Relaxed structures from a DFT study of the 180° domain wall on (10-10) in wurtzite Al0.917In0.083N

They can include metastable forms and reference structures, such as a clean host or a free molecule. Learned potentials proposed many of the starting structures, and made any amorphous part.

The alloy with the wall at one place (Al99In9N108), relaxed in r2SCAN+rVV10:
216
Lattice="10.0821 0 -0.0121 0 9.4111 -0.0015 -0.03 1.5663 24.5063" pbc="T T T"
N 2.869 2.094 0.879
Al 4.758 2.235 0.94
Al 4.729 5.446 0.94
N 7.751 5.425 0.899
Al 9.672 5.427 0.937
N 2.829 5.575 0.883
N 7.806 8.528 0.9
Al 9.734 8.543 0.937
Al 9.703 2.246 0.989
N 2.761 8.536 0.963
Al 4.687 8.528 0.97
N 7.792 2.252 1.142
Al 7.205 0.625 1.831
N 0.273 0.687 1.828
Al 2.165 0.658 1.814
N 5.312 0.671 1.841
In 2.172 3.831 1.791
N 5.27 3.847 1.829
N 0.071 3.853 1.832
Al 7.195 3.887 1.835
N 0.24 6.973 1.827
Al 2.149 7.007 1.825
N 5.313 6.984 1.841
Al 7.204 6.988 1.801
N 7.893 0.501 3.558
N 2.728 0.684 3.635
Al 4.631 0.674 3.624
Al 9.768 0.66 3.625
Al 9.71 3.873 3.649
N 7.833 4.01 3.594
N 2.768 6.974 3.635
Al 4.68 6.97 3.63
N 7.815 6.983 3.598
Al 9.721 6.975 3.627
Al 4.658 3.864 3.657
N 2.788 3.852 3.813
In 7.204 2.23 4.516
N 0.231 2.27 4.527
N 5.086 2.263 4.519
N 0.262 5.424 4.541
Al 7.201 5.481 4.525
Al 2.168 8.528 4.548
N 5.286 8.529 4.513
Al 7.21 8.492 4.538
Al 2.156 2.253 4.565
Al 2.156 5.436 4.569
N 5.286 5.42 4.554
N 0.267 8.519 4.554
Al 4.581 2.256 6.325
Al 4.63 5.429 6.343
Al 9.762 5.438 6.335
N 7.874 5.562 6.272
Al 4.696 8.528 6.31
N 7.814 8.524 6.348
Al 9.721 8.527 6.335
N 2.684 2.236 6.388
Al 9.805 2.249 6.363
N 2.733 5.437 6.361
N 2.782 8.542 6.351
N 7.96 2.127 6.46
N 5.353 0.708 7.069
Al 7.242 0.647 7.273
N 0.235 0.657 7.263
Al 2.113 0.662 7.258
N 5.064 3.832 7.253
N 0.241 3.857 7.267
Al 2.161 3.856 7.254
In 7.194 3.862 7.314
N 0.261 6.991 7.268
Al 2.164 6.989 7.258
N 5.289 6.972 7.255
Al 7.209 6.999 7.266
N 2.777 6.967 9.042
N 2.571 0.679 9.081
In 4.696 0.692 9.079
N 7.788 0.676 9.111
Al 9.725 0.676 9.061
N 2.725 3.851 9.06
Al 4.632 3.868 9.096
Al 9.772 3.853 9.093
Al 4.693 6.935 9.069
N 7.821 6.946 9.073
Al 9.726 6.967 9.051
N 7.905 3.863 9.292
Al 2.108 2.295 9.931
N 0.216 2.243 9.969
Al 7.256 2.279 10.033
N 5.383 2.432 10.033
N 0.273 5.439 9.965
Al 2.168 5.423 9.965
N 5.289 5.398 9.982
Al 7.205 5.42 10.038
N 5.376 8.37 10.048
N 0.202 8.52 10.006
Al 2.108 8.484 9.951
Al 7.247 8.495 10.005
N 2.874 2.424 11.634
Al 9.724 5.426 11.743
N 2.837 8.363 11.677
Al 9.682 2.247 11.759
Al 4.743 2.325 11.791
N 7.792 2.262 11.846
N 2.793 5.418 11.764
Al 4.688 5.407 11.801
N 7.821 5.421 11.84
Al 4.717 8.469 11.793
N 7.792 8.516 11.824
Al 9.683 8.525 11.812
N 0.293 3.829 12.465
Al 2.209 3.862 12.594
In 2.262 10.12 12.633
N 5.237 10.098 12.639
Al 7.21 3.846 12.695
N 5.3 3.863 12.693
Al 2.164 6.931 12.659
N 5.28 6.944 12.698
N 0.236 6.965 12.678
Al 7.197 6.964 12.708
N 0.067 10.108 12.721
Al 7.209 10.094 12.685
N 2.417 3.807 14.471
Al 5.334 10.087 14.549
In 0.218 3.816 14.569
Al 5.338 3.834 14.573
N 7.303 3.829 14.599
Al 0.311 7.003 14.578
N 2.248 6.97 14.564
Al 5.339 6.977 14.575
N 7.252 6.982 14.593
Al 0.266 10.071 14.609
N 7.24 10.086 14.573
N 2.181 10.12 14.72
N 4.761 2.238 15.419
Al 2.865 5.379 15.388
N 4.765 5.418 15.437
N 4.725 8.537 15.448
Al 7.87 8.534 15.434
N 9.757 8.523 15.443
Al 7.811 2.225 15.473
Al 2.86 2.271 15.462
Al 7.836 5.431 15.461
N 9.7 5.566 15.515
Al 2.82 8.542 15.455
N 9.682 2.099 15.561
N 2.137 5.251 17.127
Al 5.331 2.242 17.227
Al 5.394 5.394 17.221
N 7.293 8.547 17.241
Al 5.393 8.553 17.241
N 2.142 8.661 17.196
Al 0.302 2.222 17.307
N 2.204 2.255 17.257
N 7.232 2.26 17.283
Al 0.266 5.406 17.277
N 7.288 5.38 17.276
Al 0.259 8.552 17.269
N 4.665 3.834 17.967
Al 2.775 3.805 18.122
Al 7.908 3.815 18.145
Al 2.808 10.121 18.15
N 4.731 10.094 18.146
N 9.803 3.816 18.151
In 2.82 6.943 18.181
N 4.946 6.967 18.156
Al 7.861 6.973 18.154
N 9.794 6.974 18.191
Al 7.857 10.104 18.155
N 9.758 10.096 18.195
N 7.246 10.09 19.938
Al 0.291 3.829 19.99
N 2.229 3.838 19.972
In 5.334 3.827 19.97
N 7.463 3.825 19.978
Al 0.257 6.983 20.032
Al 5.389 7.002 19.991
N 7.296 6.979 19.959
Al 0.295 10.083 19.992
N 2.197 10.081 19.953
Al 5.33 10.066 19.959
N 2.127 6.984 20.167
Al 7.914 2.207 20.834
Al 7.923 5.434 20.846
N 4.641 2.094 20.93
Al 2.768 2.225 20.864
N 9.818 2.247 20.889
Al 2.768 5.412 20.93
N 9.812 5.392 20.912
N 4.644 5.562 20.93
N 4.735 8.533 20.872
Al 7.856 8.547 20.863
Al 2.819 8.557 20.905
N 9.752 8.551 20.896
N 7.175 2.075 22.552
N 7.176 5.571 22.556
N 2.223 2.241 22.677
Al 5.297 2.18 22.679
Al 0.331 2.257 22.722
Al 0.33 5.398 22.747
Al 5.303 5.466 22.678
Al 0.3 8.539 22.704
Al 5.34 8.545 22.689
N 7.237 8.542 22.655
N 2.199 8.562 22.691
N 2.232 5.394 22.751
Al 2.845 3.792 23.534
N 4.817 3.826 23.521
In 7.715 3.823 23.538
Al 2.833 7.01 23.537
Al 7.834 7.011 23.522
Al 7.858 10.062 23.528
N 9.913 3.822 23.624
N 4.751 6.998 23.565
N 9.77 6.974 23.556
Al 2.8 10.099 23.581
N 4.719 10.074 23.595
N 9.787 10.105 23.553

The alloy with the wall at one place (Al99In9N108), relaxed in r2SCAN+rVV10:
216
Lattice="10.0821 0 0.0122 0 9.4111 -0.0016 0.029 1.566 24.5082" pbc="T T T"
N 7.825 5.399 0.949
N 2.74 8.521 0.942
N 7.649 8.538 0.903
N 2.78 2.283 0.964
Al 4.701 2.282 0.962
N 7.821 2.264 0.964
Al 9.75 2.295 0.975
Al 4.753 5.383 0.976
Al 9.748 5.368 0.962
Al 4.714 8.536 0.958
In 9.847 8.537 0.958
N 2.858 5.396 1.109
Al 2.226 0.705 1.825
N 5.289 0.717 1.802
Al 7.178 0.702 1.798
N 0.274 3.835 1.836
Al 2.183 3.841 1.846
N 5.342 3.82 1.839
Al 7.226 3.83 1.813
N 5.3 6.957 1.827
Al 7.195 6.964 1.81
N 0.35 0.865 1.94
N 0.356 6.796 1.924
Al 2.235 6.949 1.891
N 2.871 0.532 3.579
Al 4.75 0.681 3.608
N 7.799 0.697 3.606
N 7.798 3.845 3.617
Al 4.743 3.851 3.646
Al 9.7 3.852 3.648
N 2.861 3.964 3.59
Al 4.713 6.953 3.628
N 7.851 6.953 3.611
Al 9.688 0.718 3.671
Al 9.749 6.927 3.678
N 2.808 6.979 3.695
N 5.403 8.522 4.374
Al 7.226 2.271 4.523
Al 7.229 5.403 4.521
N 0.223 8.541 4.516
Al 2.138 8.512 4.533
Al 7.274 8.525 4.501
In 2.186 2.248 4.577
N 0.065 2.285 4.57
N 5.288 2.256 4.563
N 0.281 5.377 4.561
Al 2.198 5.421 4.554
N 5.324 5.412 4.562
N 7.798 2.291 6.327
N 7.848 5.374 6.303
N 7.814 8.536 6.35
Al 4.748 2.291 6.417
Al 9.691 2.287 6.393
N 2.794 5.394 6.361
Al 4.715 5.372 6.375
Al 9.749 5.378 6.36
N 2.581 8.547 6.368
In 4.71 8.54 6.363
Al 9.753 8.538 6.363
N 2.86 2.259 6.571
N 0.244 0.716 7.238
Al 7.252 0.74 7.233
Al 7.222 3.845 7.238
N 0.248 6.949 7.234
Al 2.139 6.941 7.247
Al 7.261 6.911 7.22
Al 2.138 0.702 7.314
N 0.272 3.832 7.268
N 5.325 3.848 7.282
Al 2.189 3.852 7.3
N 5.38 0.828 7.397
N 5.376 6.819 7.371
N 7.918 0.87 8.969
N 7.839 3.841 9.037
N 7.92 6.783 8.964
N 2.764 6.949 9.039
N 2.755 0.692 9.115
Al 4.67 0.721 9.15
Al 9.775 0.737 9.061
Al 4.705 3.837 9.09
Al 9.737 3.843 9.087
N 2.808 3.858 9.08
Al 4.671 6.941 9.123
Al 9.782 6.917 9.059
N 0.254 2.284 9.928
Al 2.169 2.308 9.919
Al 7.243 2.31 9.912
Al 7.218 5.359 9.918
N 0.196 8.534 9.913
Al 2.161 8.5 9.918
In 7.346 8.532 9.921
N 5.307 2.285 9.978
N 0.287 5.385 9.956
Al 2.204 5.396 9.962
N 5.288 5.39 9.976
N 5.148 8.53 10.019
Al 0.327 2.3 11.823
N 7.394 2.287 11.798
N 2.225 2.434 11.77
Al 0.37 5.394 11.849
N 2.295 5.396 11.85
N 7.336 5.386 11.798
N 2.198 8.364 11.77
Al 0.307 8.505 11.832
Al 5.471 2.292 11.851
Al 5.408 5.396 11.854
Al 5.43 8.517 11.894
N 7.341 8.523 12.034
N 4.814 3.829 12.726
Al 7.942 3.848 12.695
N 9.832 3.847 12.739
Al 2.905 3.866 12.715
Al 2.893 6.927 12.707
Al 7.935 6.898 12.722
N 9.831 6.944 12.749
N 4.784 6.955 12.72
In 2.884 10.105 12.685
N 4.986 10.128 12.72
N 9.872 10.113 12.737
Al 7.947 10.155 12.726
N 7.245 6.772 14.449
Al 0.378 3.835 14.524
N 2.287 3.832 14.524
Al 5.422 3.827 14.528
N 7.33 3.843 14.493
Al 0.428 6.945 14.524
Al 5.37 6.929 14.524
N 2.332 6.955 14.531
Al 5.431 10.149 14.544
N 7.309 10.281 14.488
Al 0.396 10.127 14.559
N 2.266 10.122 14.704
N 4.796 2.281 15.437
Al 7.943 2.342 15.418
Al 2.893 5.383 15.44
N 4.794 5.365 15.427
Al 7.932 5.355 15.431
N 9.853 5.399 15.437
In 7.928 8.499 15.408
N 4.83 8.552 15.396
Al 2.9 2.295 15.46
N 9.855 2.282 15.456
Al 2.902 8.527 15.459
N 10.047 8.521 15.451
Al 0.431 2.29 17.232
Al 5.379 2.297 17.244
N 7.264 2.426 17.164
Al 0.373 5.387 17.227
N 2.27 5.381 17.236
Al 5.418 5.381 17.213
N 7.341 5.401 17.248
Al 0.479 8.525 17.25
Al 5.335 8.523 17.234
N 2.332 2.295 17.254
N 2.362 8.529 17.274
N 7.191 8.369 17.367
N 4.72 6.93 17.987
N 9.847 3.83 18.148
Al 2.861 6.936 18.141
N 9.901 6.967 18.137
N 10.062 10.11 18.145
Al 2.904 3.844 18.154
N 4.81 3.852 18.175
Al 7.932 3.863 18.156
Al 7.991 6.915 18.173
Al 2.904 10.128 18.152
N 4.831 10.12 18.173
In 7.937 10.132 18.196
Al 0.38 3.822 19.933
N 2.281 3.808 19.932
N 2.319 10.14 19.949
Al 5.414 3.802 19.985
N 7.338 3.825 19.971
N 7.545 6.945 19.999
Al 0.377 6.955 19.952
N 2.314 6.956 19.98
In 5.421 6.964 19.971
Al 0.429 10.123 19.963
Al 5.378 10.138 20.025
N 7.267 10.108 20.189
N 9.855 2.275 20.847
N 9.883 8.543 20.824
Al 2.865 8.583 20.847
Al 2.901 2.276 20.869
N 4.798 2.279 20.898
Al 7.939 2.282 20.922
Al 2.869 5.337 20.855
Al 7.995 5.362 20.886
N 9.885 5.375 20.865
Al 7.989 8.533 20.909
N 4.756 5.245 20.986
N 4.737 8.669 20.991
Al 0.389 2.282 22.639
N 2.212 5.217 22.603
Al 0.338 8.556 22.62
N 2.201 8.713 22.592
N 2.294 2.265 22.684
Al 5.417 2.273 22.703
N 7.309 2.294 22.707
Al 0.348 5.354 22.67
Al 5.471 5.358 22.729
N 7.379 5.373 22.687
N 7.355 8.516 22.691
Al 5.461 8.554 22.731
N 9.782 10.127 23.372
In 2.822 6.97 23.533
Al 2.914 10.136 23.549
Al 7.887 10.116 23.53
Al 2.911 3.795 23.57
N 4.837 3.823 23.593
Al 7.948 3.816 23.585
N 9.864 3.805 23.582
N 5.019 6.954 23.604
Al 7.933 6.958 23.566
N 9.901 6.966 23.554
N 4.839 10.113 23.583

The alloy with the wall at one place (Al99In9N108), relaxed in r2SCAN+rVV10:
216
Lattice="10.0821 0 0 0 9.4111 0 0.0586 1.5619 24.5084" pbc="T T T"
N 2.731 8.522 0.937
N 7.641 8.539 0.905
N 2.771 2.283 0.96
Al 4.694 2.283 0.956
N 7.815 2.264 0.967
Al 9.742 2.295 0.97
Al 4.746 5.383 0.969
N 7.819 5.4 0.952
Al 9.74 5.368 0.957
Al 4.707 8.536 0.953
In 9.838 8.538 0.952
N 2.848 5.397 1.104
Al 2.217 0.706 1.82
N 5.28 0.718 1.794
Al 7.169 0.703 1.8
N 0.264 3.835 1.846
Al 2.172 3.842 1.839
N 5.335 3.82 1.828
Al 7.219 3.831 1.816
N 5.291 6.957 1.819
Al 7.186 6.964 1.811
N 0.342 0.866 1.949
N 0.346 6.797 1.933
Al 2.224 6.949 1.886
N 2.861 0.532 3.574
Al 4.741 0.684 3.599
N 7.787 0.699 3.61
N 7.788 3.845 3.624
Al 4.733 3.852 3.631
N 2.848 3.965 3.582
Al 4.704 6.953 3.618
N 7.839 6.952 3.615
Al 9.675 0.718 3.671
Al 9.688 3.851 3.651
Al 9.735 6.928 3.678
N 2.796 6.98 3.689
N 5.395 8.522 4.356
N 5.277 2.262 4.545
Al 7.214 2.271 4.527
Al 2.178 5.421 4.539
N 5.312 5.409 4.544
Al 7.215 5.404 4.524
N 0.204 8.542 4.534
Al 2.115 8.513 4.519
Al 7.262 8.526 4.501
In 2.166 2.249 4.56
N 0.048 2.281 4.589
N 0.264 5.38 4.575
N 7.796 2.287 6.34
N 2.778 5.391 6.343
N 7.842 5.38 6.315
In 4.672 8.539 6.334
Al 4.719 2.304 6.394
Al 9.677 2.28 6.414
Al 4.686 5.362 6.351
Al 9.731 5.382 6.376
N 2.558 8.548 6.35
N 7.804 8.537 6.358
Al 9.733 8.541 6.387
N 2.846 2.266 6.556
Al 7.228 0.737 7.215
N 5.307 3.85 7.239
Al 7.22 3.845 7.218
Al 2.141 6.94 7.209
Al 7.232 6.917 7.198
N 0.216 0.715 7.273
Al 2.146 0.705 7.279
N 5.339 0.83 7.299
N 0.252 3.831 7.256
Al 2.186 3.854 7.262
N 5.327 6.816 7.281
N 0.218 6.951 7.254
N 7.303 0.852 9.075
Al 0.372 3.839 9.147
Al 5.411 3.84 9.132
N 7.342 3.836 9.106
N 2.289 3.864 9.127
N 7.303 6.806 9.057
Al 0.415 6.945 9.142
N 2.338 6.941 9.082
Al 5.4 6.911 9.142
Al 0.402 0.716 9.166
N 2.326 0.699 9.155
Al 5.4 0.746 9.158
Al 2.901 2.308 9.968
N 4.798 2.295 10.03
Al 7.957 2.314 9.979
N 9.848 2.274 10.006
Al 2.901 5.397 10.004
N 4.794 5.377 10.032
Al 7.955 5.357 9.985
N 9.861 5.401 10.023
Al 2.911 8.504 9.967
N 4.85 8.531 10.005
In 7.947 8.53 10
N 10.046 8.53 10.017
N 2.222 2.433 11.718
N 2.275 8.375 11.74
Al 0.347 2.299 11.814
Al 5.478 2.295 11.805
N 7.384 2.291 11.786
Al 0.388 5.398 11.83
N 2.291 5.402 11.813
Al 5.427 5.39 11.818
N 7.339 5.386 11.778
Al 0.403 8.505 11.844
Al 5.447 8.517 11.848
N 7.325 8.522 12.02
N 4.823 3.828 12.718
Al 7.941 3.848 12.71
N 9.844 3.848 12.731
Al 2.9 3.866 12.707
Al 2.913 6.924 12.712
Al 7.943 6.904 12.729
N 4.808 6.952 12.705
N 9.858 6.953 12.741
In 2.9 10.127 12.706
N 5.008 10.128 12.703
N 9.896 10.109 12.732
Al 7.948 10.151 12.733
Al 0.381 3.836 14.525
N 2.293 3.831 14.517
Al 5.424 3.826 14.518
N 7.334 3.844 14.5
N 7.258 6.771 14.451
Al 0.436 6.943 14.528
Al 5.381 6.929 14.511
N 2.342 6.954 14.528
Al 5.443 10.148 14.53
N 7.321 10.28 14.492
Al 0.4 10.128 14.566
N 2.271 10.124 14.713
N 4.802 2.279 15.43
Al 7.95 2.342 15.423
N 9.861 2.283 15.449
Al 2.902 5.382 15.438
N 4.802 5.366 15.421
Al 7.939 5.355 15.436
N 9.86 5.399 15.429
In 7.937 8.498 15.413
N 10.055 8.52 15.445
N 4.839 8.552 15.389
Al 2.908 2.297 15.463
Al 2.913 8.526 15.46
Al 0.435 2.291 17.236
Al 5.382 2.296 17.239
N 7.268 2.426 17.166
Al 0.377 5.387 17.23
N 2.274 5.38 17.233
Al 5.422 5.381 17.209
N 7.345 5.401 17.25
Al 5.339 8.524 17.229
N 2.336 2.297 17.254
Al 0.484 8.525 17.254
N 2.367 8.528 17.273
N 7.195 8.369 17.369
N 4.723 6.93 17.983
N 9.849 3.83 18.139
Al 2.864 6.936 18.14
N 9.904 6.967 18.128
N 10.065 10.111 18.136
Al 2.907 3.845 18.154
N 4.813 3.852 18.171
Al 7.934 3.863 18.159
Al 7.994 6.915 18.176
Al 2.907 10.129 18.151
N 4.834 10.12 18.17
In 7.94 10.132 18.199
Al 0.38 3.823 19.936
N 2.281 3.808 19.931
N 2.319 10.14 19.948
Al 5.414 3.803 19.983
N 7.338 3.825 19.973
N 7.546 6.945 20.001
Al 0.377 6.955 19.954
N 2.314 6.956 19.979
In 5.421 6.964 19.968
Al 0.429 10.123 19.966
Al 5.378 10.138 20.023
N 7.267 10.108 20.191
N 9.854 2.275 20.837
N 9.882 8.543 20.814
Al 2.864 8.584 20.845
Al 2.901 2.277 20.868
N 4.797 2.28 20.895
Al 7.937 2.283 20.923
Al 2.868 5.337 20.854
Al 7.994 5.362 20.888
N 9.884 5.375 20.856
Al 7.988 8.533 20.911
N 4.755 5.245 20.983
N 4.736 8.669 20.988
Al 0.386 2.282 22.642
N 2.207 5.217 22.6
Al 0.334 8.556 22.623
N 2.197 8.713 22.588
N 2.289 2.265 22.681
Al 5.414 2.273 22.701
N 7.306 2.294 22.708
Al 0.344 5.354 22.674
Al 5.468 5.358 22.727
N 7.376 5.374 22.688
N 7.352 8.517 22.692
Al 5.458 8.555 22.729
N 9.779 10.127 23.364
In 2.818 6.971 23.527
N 9.898 6.966 23.547
Al 2.909 10.136 23.545
Al 7.883 10.116 23.533
Al 2.905 3.795 23.566
N 4.831 3.823 23.588
Al 7.944 3.816 23.588
N 9.861 3.805 23.576
N 5.014 6.954 23.599
Al 7.929 6.958 23.569
N 4.833 10.114 23.579

The alloy with the wall at one place (Al99In9N108), relaxed in r2SCAN+rVV10:
216
Lattice="10.0821 0 0 0 9.4111 0 0.0586 1.5619 24.5084" pbc="T T T"
N 2.753 8.521 0.944
N 7.661 8.538 0.908
N 2.793 2.283 0.967
Al 4.715 2.282 0.962
N 7.835 2.264 0.969
Al 9.762 2.295 0.97
Al 4.767 5.383 0.976
N 7.838 5.4 0.955
Al 9.76 5.368 0.957
Al 4.727 8.536 0.958
In 9.858 8.537 0.953
N 2.87 5.396 1.111
Al 2.24 0.705 1.828
N 5.302 0.717 1.801
Al 7.192 0.702 1.804
N 0.287 3.835 1.844
Al 2.196 3.841 1.848
N 5.357 3.82 1.837
Al 7.241 3.83 1.819
N 5.314 6.958 1.827
Al 7.209 6.964 1.815
N 0.364 0.866 1.947
N 0.37 6.796 1.932
Al 2.248 6.949 1.894
N 2.886 0.532 3.58
Al 4.765 0.682 3.607
N 7.814 0.698 3.611
N 7.814 3.845 3.624
Al 4.758 3.852 3.641
Al 9.715 3.851 3.646
N 2.875 3.965 3.591
Al 4.728 6.954 3.626
N 7.866 6.953 3.616
Al 9.703 0.718 3.667
Al 9.763 6.927 3.675
N 2.823 6.98 3.696
N 5.419 8.522 4.372
Al 7.244 2.271 4.53
Al 7.246 5.403 4.529
N 0.238 8.542 4.527
Al 2.152 8.513 4.537
Al 7.29 8.526 4.507
In 2.202 2.248 4.578
N 0.081 2.284 4.582
N 5.305 2.258 4.557
N 0.295 5.377 4.573
Al 2.212 5.422 4.555
N 5.341 5.412 4.555
N 7.817 2.291 6.337
N 7.867 5.375 6.313
Al 4.766 2.295 6.404
Al 9.707 2.284 6.396
N 2.808 5.396 6.358
Al 4.73 5.37 6.36
Al 9.764 5.379 6.364
N 2.595 8.548 6.37
In 4.725 8.539 6.358
N 7.83 8.537 6.355
Al 9.765 8.54 6.364
N 2.878 2.259 6.569
Al 7.286 6.914 7.234
N 0.255 0.715 7.266
Al 2.149 0.704 7.319
Al 7.281 0.739 7.25
N 0.29 3.829 7.285
N 5.345 3.85 7.272
Al 7.245 3.845 7.25
Al 2.208 3.853 7.301
Al 2.149 6.941 7.251
N 0.258 6.954 7.255
N 5.404 0.833 7.375
N 5.395 6.811 7.352
N 7.938 0.854 8.998
N 7.857 3.838 9.05
N 7.929 6.807 8.986
N 2.764 6.941 9.036
N 2.759 0.698 9.112
Al 4.675 0.738 9.1
Al 9.806 0.726 9.09
Al 4.73 3.843 9.069
Al 9.767 3.837 9.091
N 2.819 3.866 9.074
Al 4.676 6.918 9.082
Al 9.8 6.936 9.075
Al 7.245 2.306 9.941
Al 2.186 8.499 9.948
N 5.137 8.531 9.942
N 0.301 2.283 10.007
Al 2.2 2.315 9.952
N 5.34 2.284 9.968
N 0.305 5.388 9.996
Al 2.202 5.396 9.985
N 5.324 5.39 9.995
Al 7.24 5.365 9.951
N 0.252 8.534 10.003
In 7.253 8.534 9.96
N 2.89 2.457 11.684
N 7.861 5.395 11.746
N 2.834 8.36 11.697
Al 4.763 2.319 11.762
N 7.825 2.281 11.751
Al 9.729 2.27 11.808
N 2.814 5.395 11.786
Al 4.711 5.388 11.793
Al 9.761 5.402 11.797
Al 4.699 8.496 11.769
Al 9.76 8.53 11.862
N 7.878 8.526 11.994
Al 7.263 3.849 12.646
N 5.299 6.956 12.635
N 5.253 10.106 12.62
N 0.26 3.833 12.672
N 5.347 3.848 12.663
Al 2.193 3.871 12.659
N 0.294 6.95 12.689
Al 2.217 6.919 12.665
Al 7.218 6.909 12.654
N 0.137 10.126 12.741
In 2.325 10.126 12.654
Al 7.225 10.151 12.658
Al 5.432 3.83 14.548
N 7.362 3.848 14.527
N 7.257 6.773 14.493
Al 5.362 6.929 14.535
Al 5.356 10.146 14.536
N 7.249 10.288 14.507
Al 0.358 3.829 14.564
N 2.283 3.831 14.554
Al 0.431 6.943 14.576
N 2.352 6.953 14.56
Al 0.392 10.131 14.616
N 2.292 10.123 14.753
N 4.785 2.291 15.43
Al 7.938 2.333 15.412
Al 2.905 5.377 15.435
N 4.794 5.363 15.42
Al 7.949 5.359 15.437
N 9.856 5.399 15.44
N 4.819 8.545 15.392
In 7.928 8.518 15.379
Al 2.905 2.307 15.469
N 9.842 2.277 15.468
Al 2.913 8.518 15.468
N 10.04 8.521 15.461
Al 5.384 2.295 17.242
N 7.266 2.424 17.166
Al 0.383 5.386 17.243
N 2.278 5.379 17.239
Al 5.428 5.381 17.213
Al 5.346 8.523 17.23
Al 0.435 2.29 17.252
N 2.334 2.298 17.265
N 7.347 5.399 17.254
Al 0.481 8.523 17.27
N 2.363 8.525 17.283
N 7.201 8.37 17.353
N 4.728 6.931 17.983
N 9.852 3.831 18.147
Al 2.868 6.935 18.145
N 9.907 6.964 18.135
N 10.066 10.11 18.145
Al 2.91 3.845 18.16
N 4.817 3.852 18.173
Al 7.935 3.861 18.159
Al 7.995 6.917 18.171
Al 2.908 10.127 18.155
N 4.837 10.118 18.169
In 7.939 10.128 18.195
Al 0.387 3.823 19.943
N 2.288 3.808 19.938
Al 5.422 3.802 19.985
N 7.345 3.825 19.975
N 7.553 6.947 19.999
Al 0.385 6.954 19.96
N 2.322 6.955 19.985
In 5.429 6.964 19.969
Al 0.436 10.123 19.973
N 2.327 10.139 19.954
Al 5.386 10.138 20.024
N 7.274 10.107 20.191
N 9.864 2.275 20.843
N 9.892 8.542 20.819
Al 2.91 2.276 20.873
N 4.807 2.279 20.898
Al 7.947 2.282 20.925
Al 2.878 5.337 20.86
Al 8.003 5.363 20.888
N 9.893 5.375 20.861
Al 7.998 8.533 20.912
Al 2.874 8.583 20.85
N 4.766 5.245 20.987
N 4.746 8.669 20.991
Al 0.4 2.282 22.645
N 2.221 5.217 22.607
Al 0.348 8.556 22.626
N 2.211 8.713 22.595
N 2.304 2.265 22.688
Al 5.428 2.273 22.704
N 7.32 2.293 22.711
Al 0.358 5.354 22.677
Al 5.482 5.358 22.73
N 7.39 5.374 22.691
N 7.366 8.517 22.695
Al 5.472 8.554 22.732
N 9.794 10.127 23.367
In 2.834 6.971 23.535
N 9.913 6.966 23.549
Al 7.898 10.116 23.535
Al 2.922 3.795 23.573
N 4.848 3.823 23.593
Al 7.959 3.816 23.59
N 9.876 3.805 23.577
N 5.03 6.954 23.604
Al 7.944 6.958 23.571
Al 2.925 10.135 23.551
N 4.85 10.113 23.583
